Relaxed structures from a DFT study of interstitial H near the interface of amorphous HfO2 on amorphous InGaZnO4

They can include metastable forms and reference structures, such as a clean host or a free molecule. Learned potentials proposed many of the starting structures, and made any amorphous part.

A periodic cell (Ga20HHf40In20O160Zn20, charge -1), relaxed in r2SCAN:
261
Lattice="11 0 0 0 11 0 0 0 26.3517" pbc="T T T"
O 7.902 1.016 0.083
O 5.99 8.405 0.08
In 1.642 9.286 0.267
Ga 1.07 4.745 0.419
O 4.22 5.74 0.439
O 5.108 0.091 0.475
O 3.372 8.272 0.672
Zn 5.179 2.01 0.996
In 9.655 2.219 0.957
O 10.172 5.676 0.964
O 0.061 8.016 1.165
O 7.581 9.747 1.515
Zn 6.931 7.54 1.585
O 7.103 5.463 1.671
In 4.8 9.553 1.814
In 1.864 1.01 1.945
In 9.639 9.549 1.903
O 0.696 10.297 1.863
Zn 7.251 0.603 2.023
O 0.598 2.634 2.024
O 3.637 2.117 2.24
O 1.699 5.219 2.172
In 3.516 6.584 2.244
Ga 8.879 5.54 2.345
O 6.532 2.406 2.395
Ga 0.505 6.73 2.446
O 8.667 7.494 2.457
O 9.188 0.84 2.673
O 9.138 3.678 2.679
Zn 6.065 4.214 2.731
O 5.279 7.722 2.779
Zn 2.892 3.715 2.935
O 3.168 10.389 2.869
O 1.878 7.779 3.1
O 5.84 10.831 3.392
O 4.449 4.869 3.459
Ga 1.542 9.576 3.6
Zn 4.22 0.891 3.731
In 0.1 3.841 3.698
O 10.387 5.93 3.712
Zn 8.065 2.459 3.827
O 10.321 9.303 3.972
O 1.219 0.556 4.133
O 7.626 5.951 4.535
In 10.173 0.417 4.589
In 9.082 7.617 4.578
O 1.959 3.889 4.662
In 5.748 7.134 4.725
Ga 6.812 10.356 4.851
O 3.619 6.787 4.967
O 6.779 3.189 5.128
O 7.224 8.62 5.053
O 10.213 2.641 5.173
O 8.151 0.636 5.253
O 3.73 1.681 5.417
O 2.004 9.37 5.468
In 3.603 4.766 5.566
Ga 7.233 4.776 5.891
In 1.996 0.609 6.101
Zn 5.408 2.126 6.094
Ga 2.963 7.97 6.163
O 5.953 0.062 6.348
O 5.601 5.569 6.32
O 9.886 7.54 6.522
O 10.932 10.764 6.515
O 4.714 8.441 6.741
Zn 0.368 8.817 6.763
Ga 10.645 3.061 6.903
Ga 7.729 0.976 7.079
O 8.303 4.906 7.404
O 0.049 4.764 7.46
O 1.797 7.423 7.462
Ga 4.85 10.117 7.48
O 0.994 1.934 7.621
O 3.255 4.477 7.608
Ga 9.739 6.095 7.597
O 6.446 2.216 7.745
O 9.188 2.181 7.744
Zn 5.552 6.941 7.715
O 3.119 10.714 7.714
Zn 1.719 5.597 8.116
O 8.44 10.625 8.119
In 10.391 0.422 8.449
O 7.19 7.265 8.681
O 0.572 9.554 8.846
In 7.809 3.452 8.917
O 5.718 10.382 9.063
Zn 2.036 2.281 9.16
Ga 4.203 4.52 9.268
O 4.517 6.422 9.265
O 10.246 6.68 9.338
In 7.553 9.183 9.257
Ga 2.355 9.986 9.258
Zn 5.521 1.381 9.438
O 3.943 2.664 9.557
O 6.106 4.462 10.019
O 3.63 8.885 9.978
O 2.397 5.393 10.132
Ga 10.885 8.339 10.067
O 2.169 0.459 10.296
O 7.195 1.95 10.292
O 10.102 0.956 10.424
In 6.34 6.58 10.545
Ga 3.149 7.133 10.532
O 9.018 3.963 10.594
O 9.265 9.049 10.613
Ga 9.636 5.684 10.779
O 1.361 2.752 10.954
O 1.383 7.907 11.066
O 6.485 8.762 11.094
Ga 4.917 9.844 11.056
O 5.087 0.666 11.308
In 8.322 0.628 11.363
Zn 0.663 0.625 11.559
In 3.412 1.826 11.567
O 8.191 6.431 11.614
Zn 6.785 3.333 11.697
Ga 1.719 4.404 11.653
O 0 5.205 11.912
O 4.553 6.74 11.88
O 3.522 3.905 12.138
In 9.875 3.225 12.446
In 8.585 8.442 12.558
O 0.292 9.964 12.562
O 4.206 9.411 12.73
O 7.956 2.163 12.893
Ga 4.49 5.213 12.875
Ga 1.065 8.339 12.95
O 6.215 4.522 13.147
O 8.112 10.502 13.05
O 10.817 1.572 13.207
O 2.693 1.023 13.339
O 2.012 6.702 13.429
O 10.399 7.491 13.365
Zn 5.5 8.218 13.389
O 1.215 3.935 13.581
Zn 7.784 5.785 13.707
O 7.196 7.6 13.806
O 9.398 4.6 13.994
Zn 10.307 10.736 13.962
Hf 0.227 5.725 14.123
Zn 3.336 10.325 14.146
Hf 1.48 2.143 14.459
Hf 7.478 0.991 14.636
O 4.268 5.516 14.701
O 1.878 8.878 14.717
O 5.704 2.285 15.069
Hf 3.001 7.139 15.232
O 4.708 8.23 15.237
Hf 5.691 4.253 15.387
O 9.032 10.914 15.414
O 0.732 0.347 15.52
O 8.484 2.381 15.728
O 7.353 5.237 15.702
O 6.126 10.88 15.703
O 2.926 2.643 15.846
O 1.655 5.658 15.802
O 0.145 2.831 15.91
O 10.209 6.023 15.917
O 3.44 10.737 16.057
Hf 9.207 4.285 16.228
Hf 4.571 1.306 16.537
Hf 10.072 1.202 16.593
O 7.564 8.292 16.712
Hf 5.808 9.086 16.689
Hf 1.348 9.748 16.682
O 2.438 7.854 17.104
O 10.851 8.291 17.05
O 5.404 4.263 17.324
Hf 0.632 6.434 17.419
Hf 1.785 3.354 17.48
O 10.879 4.306 17.678
O 5.126 7.413 17.828
O 10.496 10.611 17.813
O 8.296 4.613 17.987
Hf 9.045 8.864 17.956
O 5.904 1.477 18.057
Hf 6.67 6.059 18.098
O 9.348 2.002 18.305
O 3.511 2.276 18.268
O 2.288 10.25 18.326
O 2.118 5.162 18.531
O 5.13 9.907 18.511
O 7.989 10.473 18.539
O 1.07 1.898 18.561
O 8.082 7.274 18.988
Hf 3.547 8.498 18.991
Hf 5.289 3.22 19.198
O 10.593 6.145 19.218
Hf 9.777 3.809 19.345
Hf 9.646 0.447 19.643
Hf 2.601 0.84 19.646
O 5.798 5.327 19.649
O 1.655 7.784 19.634
Hf 6.313 0.186 19.739
O 9.943 8.895 19.902
O 6.936 2.702 20.217
O 4.64 1.284 20.373
Hf 1.336 5.758 20.351
O 0.51 0.158 20.581
O 8.705 4.928 20.62
Hf 9.244 6.908 20.644
O 4.237 7.579 20.625
O 3.019 9.927 20.586
O 0.45 4.001 20.679
O 9.731 2.202 20.762
O 4.148 3.818 20.773
O 8.091 0.163 20.922
Hf 0.796 9.121 20.999
O 2.307 1.955 21.348
O 5.995 9.85 21.405
Hf 4.574 5.711 21.575
O 0.094 7.036 21.657
Hf 0.424 2.159 21.871
Hf 7.59 3.678 21.891
O 7.963 7.758 21.906
O 2.472 5.93 21.962
O 6.382 5.258 22.225
Hf 4.169 2.317 22.323
Hf 4.174 9.209 22.256
Hf 7.91 9.751 22.402
O 2.045 8.675 22.548
O 10.074 9.568 22.53
O 4.086 0.196 22.819
O 6.188 2.486 22.923
O 8.586 5.275 23.135
O 5.049 7.378 23.088
O 4.094 4.257 23.202
O 8.782 2.704 23.291
Hf 1.442 6.971 23.438
O 0.657 0.778 23.451
O 0.49 3.34 23.506
Hf 7.14 6.708 23.575
O 8.5 0.051 24.015
O 7.185 8.772 24.073
O 3.282 2.057 24.266
Hf 9.773 4.218 24.328
O 10.843 6.05 24.356
Hf 10.405 10.413 24.367
O 3.9 9.244 24.49
O 6.112 0.288 24.587
Hf 7.323 1.948 24.633
O 2.913 6.346 24.589
Hf 4.108 0.203 24.876
O 5.807 5.775 24.916
O 0.602 8.604 24.872
Hf 1.265 2.059 25.056
Hf 4.097 4.306 25.182
Hf 4.478 7.399 25.346
O 8.296 6.571 25.389
O 5.597 3.003 25.724
O 8.324 3.547 25.674
Hf 7.285 9.985 25.772
O 10.741 0.886 25.861
Hf 10.105 7.217 25.866
O 9.303 9.255 25.884
O 10.908 3.476 25.969
O 2.337 0.356 26.102
O 2.412 3.588 26.086
Zn 7.106 4.983 26.162
H 1.302 6.205 26.229

A periodic cell (Ga20HHf40In20O160Zn20, net moment 1 μB), relaxed in r2SCAN:
261
Lattice="11 0 0 0 11 0 0 0 26.3517" pbc="T T T"
O 7.868 1.026 0.036
O 6.045 8.38 0.104
In 1.724 9.328 0.237
O 5.181 0.078 0.436
O 4.359 5.715 0.628
Ga 0.91 4.362 0.708
O 3.421 8.254 0.689
In 9.523 2.188 0.872
O 10.382 5.629 0.918
Zn 5.261 2.032 0.986
H 5.256 5.564 0.964
O 0.184 8.005 1.094
O 7.625 9.77 1.524
O 7.124 5.445 1.677
Zn 7.001 7.601 1.65
In 4.815 9.588 1.815
O 0.739 10.334 1.817
In 1.883 1.067 1.925
In 9.702 9.611 1.855
O 0.779 2.882 1.983
O 1.854 5.422 1.964
Zn 7.28 0.602 2.065
O 3.677 2.154 2.177
O 6.658 2.432 2.317
Ga 8.955 5.531 2.285
O 8.8 7.47 2.318
Ga 0.579 6.765 2.418
In 3.549 6.699 2.486
O 9.271 0.856 2.616
O 9.217 3.677 2.629
O 5.364 7.791 2.811
O 3.177 10.444 2.833
Zn 2.961 3.779 2.88
Zn 6.219 4.177 2.993
O 1.863 7.854 3.16
O 5.841 10.875 3.374
O 4.511 4.878 3.456
Ga 1.548 9.654 3.595
Zn 4.219 0.939 3.718
O 10.442 5.939 3.654
In 0.107 3.866 3.797
Zn 8.168 2.458 3.86
O 10.359 9.334 3.915
O 1.215 0.645 4.089
O 7.687 6.014 4.507
In 9.164 7.634 4.539
In 10.187 0.41 4.614
O 2.005 4.046 4.56
In 5.831 7.251 4.796
Ga 6.836 10.421 4.829
O 3.673 6.836 4.875
O 6.755 3.322 4.984
O 7.342 8.706 4.971
O 8.157 0.731 5.21
O 10.187 2.657 5.193
O 3.726 1.754 5.38
O 2.068 9.459 5.434
In 3.679 4.795 5.552
Ga 7.278 4.842 5.879
In 2.021 0.643 6.103
Zn 5.409 2.194 6.071
Ga 2.996 8.018 6.088
O 5.963 0.108 6.314
O 5.653 5.651 6.302
O 9.931 7.547 6.494
O 10.964 10.762 6.504
O 4.77 8.464 6.668
Zn 0.407 8.821 6.801
Ga 10.629 3.076 6.949
Ga 7.733 0.998 7.087
O 0.084 4.789 7.42
O 8.345 4.909 7.382
O 1.847 7.436 7.38
Ga 4.879 10.139 7.455
O 0.996 1.946 7.615
O 3.304 4.508 7.58
Ga 9.769 6.116 7.594
O 6.461 2.274 7.686
Zn 5.548 6.973 7.748
O 3.145 10.72 7.707
O 9.189 2.183 7.767
Zn 1.757 5.615 8.083
O 8.458 10.604 8.051
In 10.394 0.41 8.456
O 7.202 7.272 8.69
O 0.597 9.539 8.843
In 7.792 3.485 8.921
O 5.746 10.403 9.031
Zn 2.017 2.276 9.18
Ga 4.201 4.526 9.275
O 4.512 6.442 9.273
O 10.267 6.677 9.339
In 7.569 9.197 9.26
Ga 2.383 9.996 9.257
Zn 5.493 1.381 9.429
O 3.931 2.663 9.556
O 6.092 4.475 10.028
O 3.642 8.896 10.006
O 2.405 5.383 10.118
Ga 10.902 8.335 10.083
O 2.154 0.461 10.297
O 7.164 1.965 10.265
O 10.075 0.937 10.431
O 9.027 3.965 10.582
In 6.338 6.591 10.559
Ga 3.155 7.132 10.55
O 9.277 9.033 10.616
Ga 9.642 5.686 10.784
O 1.336 2.741 10.97
O 1.396 7.888 11.086
O 6.492 8.767 11.102
Ga 4.918 9.829 11.106
In 8.266 0.615 11.342
O 5.077 0.653 11.313
Zn 0.639 0.597 11.561
In 3.399 1.817 11.578
Ga 1.711 4.398 11.645
O 8.189 6.418 11.633
Zn 6.747 3.32 11.7
O 0.004 5.2 11.92
O 4.551 6.735 11.897
O 3.504 3.897 12.146
In 9.856 3.196 12.423
In 8.576 8.424 12.556
O 0.303 9.941 12.579
O 4.224 9.394 12.785
O 7.917 2.139 12.884
Ga 4.473 5.206 12.888
Ga 1.058 8.307 12.969
O 8.104 10.487 13.045
O 10.778 1.542 13.217
O 6.197 4.507 13.161
O 2.663 0.998 13.341
O 10.393 7.467 13.376
O 2.014 6.672 13.459
Zn 5.51 8.212 13.464
O 1.195 3.904 13.601
Zn 7.776 5.77 13.706
O 7.213 7.599 13.854
Zn 10.244 10.7 13.934
O 9.393 4.568 13.989
Hf 0.224 5.699 14.127
Zn 3.279 10.296 14.153
Hf 1.433 2.104 14.454
Hf 7.435 0.95 14.622
O 4.262 5.487 14.722
O 1.853 8.83 14.754
O 5.667 2.236 15.063
Hf 2.993 7.101 15.27
O 4.713 8.183 15.317
Hf 5.687 4.215 15.385
O 8.976 10.86 15.406
O 0.683 0.296 15.531
O 8.446 2.337 15.719
O 7.355 5.189 15.693
O 6.099 10.807 15.718
O 2.888 2.592 15.845
O 1.656 5.621 15.843
O 0.106 2.779 15.937
O 10.207 5.991 15.919
O 3.365 10.699 16.062
Hf 9.2 4.243 16.195
Hf 4.527 1.24 16.504
Hf 10.02 1.135 16.573
Hf 1.312 9.708 16.701
Hf 5.842 9.015 16.755
O 7.52 8.02 16.93
O 2.408 7.821 17.145
O 10.811 8.235 17.137
O 5.391 4.261 17.327
Hf 0.609 6.386 17.449
Hf 1.771 3.33 17.467
O 10.893 4.317 17.662
O 10.479 10.576 17.834
O 5.093 7.379 17.905
O 5.856 1.442 18.024
O 8.319 4.593 17.974
Hf 6.761 6.088 18.122
Hf 9.048 8.727 18.136
O 9.339 1.968 18.299
O 3.477 2.253 18.256
O 2.259 10.226 18.347
O 5.108 9.892 18.516
O 1.036 1.941 18.639
O 2.121 5.117 18.564
O 7.964 10.375 18.562
Hf 3.549 8.469 18.992
Hf 5.226 3.194 19.121
O 8.127 7.154 19.195
Hf 9.829 3.773 19.309
O 10.6 6.094 19.337
Hf 9.664 0.411 19.631
Hf 6.312 0.22 19.725
Hf 2.559 0.813 19.651
O 5.861 5.27 19.694
O 1.675 7.74 19.698
O 9.983 8.861 19.988
O 6.849 2.482 20.142
O 4.563 1.241 20.36
Hf 1.394 5.732 20.381
O 0.505 0.14 20.608
O 8.655 4.773 20.574
O 2.991 9.896 20.613
O 0.441 3.997 20.727
O 4.279 7.574 20.652
O 9.692 2.184 20.758
O 4.163 3.81 20.754
O 8.106 0.148 20.916
Hf 9.271 6.698 20.917
Hf 0.805 9.09 21.038
O 2.275 1.963 21.357
O 5.98 9.902 21.437
Hf 4.689 5.697 21.543
Hf 7.52 3.519 21.713
O 0.18 6.994 21.776
Hf 0.389 2.192 21.853
O 7.881 7.803 21.863
O 2.568 5.91 21.998
Hf 4.183 9.207 22.233
Hf 4.131 2.288 22.269
O 6.507 5.186 22.299
Hf 7.897 9.763 22.387
O 2.092 8.653 22.609
O 10.065 9.53 22.566
O 4.012 0.205 22.828
O 6.155 2.389 22.85
O 8.958 5.667 22.901
O 5.082 7.361 23.106
O 8.702 2.889 23.229
O 4.156 4.257 23.158
O 0.63 0.797 23.449
O 0.414 3.375 23.498
Hf 1.555 6.93 23.463
Hf 7.223 6.714 23.558
O 8.514 0.109 23.988
O 7.239 8.746 24.111
O 3.291 2.137 24.274
Hf 9.741 4.378 24.295
Hf 10.399 10.408 24.362
O 6.119 0.278 24.532
O 3.96 9.26 24.505
Hf 7.307 1.963 24.558
O 0.095 6.012 24.605
O 2.976 6.289 24.772
Hf 4.125 0.249 24.857
O 0.614 8.62 24.877
Hf 1.212 2.055 25.009
O 5.834 5.798 24.96
Hf 4.044 4.27 25.086
O 8.44 6.347 25.303
Hf 4.557 7.459 25.312
O 8.307 3.546 25.601
O 5.587 3.019 25.678
Hf 7.26 10.012 25.779
O 10.769 0.829 25.894
O 10.784 3.369 25.918
Hf 10.142 7.276 25.862
O 9.287 9.249 25.879
O 2.299 3.689 25.993
O 2.373 0.399 26.08
Zn 7.112 4.923 26.169

A periodic cell (Ga20HHf40In20O160Zn20, charge +1), relaxed in r2SCAN:
261
Lattice="11 0 0 0 11 0 0 0 26.3517" pbc="T T T"
O 7.867 1.023 0.048
O 6.038 8.386 0.116
In 1.723 9.329 0.234
O 5.184 0.085 0.449
O 4.363 5.717 0.644
Ga 0.919 4.364 0.711
O 3.415 8.253 0.701
In 9.522 2.186 0.863
O 10.394 5.634 0.93
Zn 5.26 2.036 0.986
H 5.266 5.575 0.967
O 0.177 8.012 1.102
O 7.632 9.763 1.535
Zn 7.003 7.596 1.645
O 7.123 5.435 1.679
In 4.817 9.584 1.813
O 0.744 10.335 1.829
In 1.892 1.067 1.914
In 9.706 9.61 1.851
O 0.799 2.888 1.996
O 1.857 5.422 1.977
Zn 7.274 0.598 2.055
O 3.681 2.157 2.187
O 6.65 2.428 2.337
Ga 8.957 5.525 2.276
O 8.793 7.458 2.331
Ga 0.574 6.764 2.42
In 3.545 6.707 2.478
O 9.266 0.868 2.626
O 9.22 3.676 2.631
O 5.365 7.786 2.815
O 3.183 10.445 2.84
Zn 2.953 3.782 2.879
Zn 6.21 4.178 2.985
O 1.856 7.851 3.171
O 5.845 10.871 3.38
O 4.509 4.871 3.479
Ga 1.555 9.656 3.59
Zn 4.226 0.94 3.715
O 10.442 5.934 3.661
Zn 8.16 2.451 3.846
In 0.107 3.867 3.795
O 10.345 9.335 3.918
O 1.219 0.649 4.096
O 7.679 6.01 4.524
In 9.158 7.628 4.535
In 10.189 0.412 4.607
O 2.002 4.04 4.57
In 5.83 7.241 4.792
Ga 6.842 10.413 4.828
O 3.675 6.845 4.873
O 6.759 3.31 4.999
O 7.335 8.696 4.983
O 8.163 0.721 5.216
O 10.191 2.659 5.194
O 3.736 1.752 5.384
O 2.067 9.462 5.434
In 3.663 4.812 5.55
Ga 7.269 4.834 5.888
In 2.025 0.64 6.098
Zn 5.423 2.175 6.067
Ga 2.995 8.022 6.084
O 5.967 0.102 6.312
O 5.641 5.643 6.303
O 9.927 7.538 6.489
O 10.963 10.759 6.498
O 4.766 8.463 6.67
Zn 0.403 8.815 6.79
Ga 10.632 3.07 6.946
Ga 7.736 0.988 7.088
O 0.079 4.782 7.425
O 8.341 4.901 7.386
O 1.842 7.426 7.364
Ga 4.879 10.137 7.453
O 1.002 1.942 7.604
O 3.301 4.507 7.569
Ga 9.766 6.11 7.593
O 6.467 2.267 7.686
Zn 5.542 6.971 7.745
O 3.146 10.717 7.701
O 9.193 2.175 7.764
Zn 1.753 5.613 8.089
O 8.459 10.597 8.054
In 10.398 0.398 8.446
O 7.195 7.269 8.682
O 0.598 9.53 8.83
In 7.798 3.471 8.924
O 5.75 10.406 9.022
Zn 2.016 2.274 9.173
Ga 4.201 4.524 9.268
O 4.509 6.434 9.266
O 10.259 6.678 9.334
In 7.562 9.192 9.254
Ga 2.381 9.994 9.253
Zn 5.495 1.38 9.435
O 3.932 2.666 9.543
O 6.099 4.47 10.01
O 3.642 8.894 9.995
O 2.397 5.385 10.102
Ga 10.897 8.338 10.079
O 2.146 0.462 10.281
O 7.172 1.95 10.266
O 10.092 0.927 10.412
Ga 3.151 7.13 10.546
O 9.021 3.964 10.584
In 6.333 6.589 10.558
O 9.271 9.039 10.601
Ga 9.634 5.688 10.782
O 1.341 2.748 10.955
O 1.393 7.891 11.074
O 6.486 8.767 11.085
Ga 4.913 9.826 11.106
O 5.055 0.653 11.298
In 8.305 0.638 11.355
Zn 0.647 0.594 11.565
In 3.389 1.825 11.574
Ga 1.706 4.404 11.64
O 8.184 6.428 11.62
Zn 6.763 3.328 11.698
O 0.001 5.204 11.91
O 4.545 6.733 11.881
O 3.499 3.907 12.134
In 9.868 3.214 12.441
In 8.579 8.433 12.551
O 0.283 9.931 12.563
O 4.223 9.393 12.783
O 7.928 2.153 12.881
Ga 4.469 5.211 12.886
Ga 1.055 8.306 12.965
O 8.076 10.49 13.024
O 6.196 4.516 13.146
O 10.775 1.538 13.198
O 2.643 0.993 13.323
O 2.013 6.671 13.446
O 10.388 7.466 13.365
Zn 5.514 8.231 13.481
O 1.176 3.899 13.589
Zn 7.77 5.778 13.716
O 7.215 7.608 13.845
Zn 10.268 10.698 13.948
O 9.388 4.582 13.988
Hf 0.222 5.705 14.13
Zn 3.275 10.301 14.151
Hf 1.43 2.103 14.459
Hf 7.428 0.952 14.618
O 4.262 5.493 14.716
O 1.849 8.832 14.743
O 5.661 2.239 15.057
Hf 2.992 7.109 15.265
O 4.713 8.191 15.321
Hf 5.682 4.218 15.389
O 8.972 10.861 15.389
O 0.674 0.294 15.519
O 8.436 2.337 15.717
O 7.352 5.189 15.689
O 6.096 10.809 15.717
O 2.883 2.595 15.839
O 1.653 5.63 15.833
O 0.095 2.776 15.93
O 10.204 5.992 15.919
O 3.355 10.709 16.057
Hf 9.197 4.244 16.199
Hf 4.528 1.241 16.506
Hf 10.008 1.134 16.57
Hf 1.311 9.71 16.704
Hf 5.847 9.017 16.763
O 7.522 8.017 16.932
O 2.408 7.826 17.139
O 10.812 8.235 17.138
O 5.388 4.261 17.327
Hf 0.609 6.386 17.449
Hf 1.771 3.329 17.471
O 10.893 4.316 17.658
O 10.48 10.579 17.829
O 5.095 7.381 17.907
O 5.858 1.443 18.024
O 8.318 4.596 17.975
Hf 6.763 6.091 18.128
Hf 9.049 8.726 18.139
O 9.34 1.971 18.297
O 3.478 2.252 18.253
O 2.259 10.227 18.347
O 5.107 9.895 18.517
O 1.036 1.943 18.645
O 2.122 5.117 18.56
O 7.966 10.376 18.559
Hf 3.55 8.469 18.994
Hf 5.226 3.193 19.122
O 8.128 7.155 19.2
Hf 9.832 3.776 19.311
O 10.602 6.091 19.337
Hf 9.667 0.413 19.631
Hf 6.315 0.222 19.727
Hf 2.56 0.813 19.654
O 5.863 5.269 19.697
O 1.678 7.739 19.697
O 9.987 8.86 19.99
O 6.848 2.48 20.145
O 4.564 1.242 20.362
Hf 1.397 5.731 20.38
O 0.506 0.14 20.611
O 8.658 4.774 20.579
O 2.991 9.895 20.615
O 0.445 3.996 20.73
O 4.282 7.576 20.655
O 9.694 2.184 20.758
O 4.164 3.81 20.756
O 8.11 0.145 20.917
Hf 9.273 6.701 20.919
Hf 0.809 9.089 21.038
O 2.277 1.961 21.363
O 5.982 9.904 21.441
Hf 4.692 5.697 21.543
Hf 7.521 3.521 21.713
O 0.184 6.993 21.777
Hf 0.39 2.192 21.853
O 7.881 7.803 21.869
O 2.572 5.908 21.999
Hf 4.184 9.207 22.234
Hf 4.133 2.288 22.269
O 6.509 5.187 22.305
Hf 7.896 9.764 22.389
O 2.094 8.652 22.613
O 10.064 9.53 22.573
O 4.014 0.205 22.833
O 6.159 2.389 22.859
O 8.962 5.671 22.91
O 5.082 7.365 23.114
O 8.705 2.892 23.231
O 4.158 4.255 23.16
O 0.632 0.799 23.456
O 0.418 3.374 23.504
Hf 1.559 6.927 23.46
Hf 7.226 6.714 23.563
O 8.514 0.113 23.996
O 7.243 8.745 24.12
O 3.296 2.139 24.284
Hf 9.745 4.379 24.297
Hf 10.402 10.41 24.361
O 6.12 0.278 24.542
O 3.954 9.262 24.516
Hf 7.314 1.958 24.555
O 0.1 6.012 24.611
O 2.978 6.287 24.78
Hf 4.127 0.25 24.859
O 0.614 8.624 24.883
Hf 1.215 2.06 25.011
O 5.834 5.801 24.968
Hf 4.046 4.273 25.085
O 8.443 6.342 25.316
Hf 4.556 7.46 25.309
O 8.318 3.536 25.61
O 5.598 3.035 25.693
Hf 7.263 10.01 25.783
O 10.774 0.832 25.905
O 10.792 3.373 25.928
Hf 10.144 7.277 25.861
O 9.29 9.253 25.887
O 2.308 3.688 26.005
O 2.377 0.399 26.094
Zn 7.103 4.9 26.166
